Relaxed surfaces of GaSnTe (R-3m)

Miller indices refer to the conventional cell with roughly a = 4.3 Å, c = 36.0 Å. A slab's termination, or an adsorbate's site, needn't be the most stable one. Unless it was free, the lattice is the bulk crystal's, which may come from another functional.

A (0001) slab (2 Ga, 2 Sn and 2 Te atoms), relaxed in r2SCAN+rVV10:
6
Lattice="4.2979 0 0 -2.1489 3.7221 0 0 0 22.918" pbc="T T F"
Te 0 0 7.14
Ga 2.149 1.241 8.291
Sn 2.149 1.241 10.897
Sn 0 2.481 12.021
Ga 0 2.481 14.627
Te 0 0 15.778
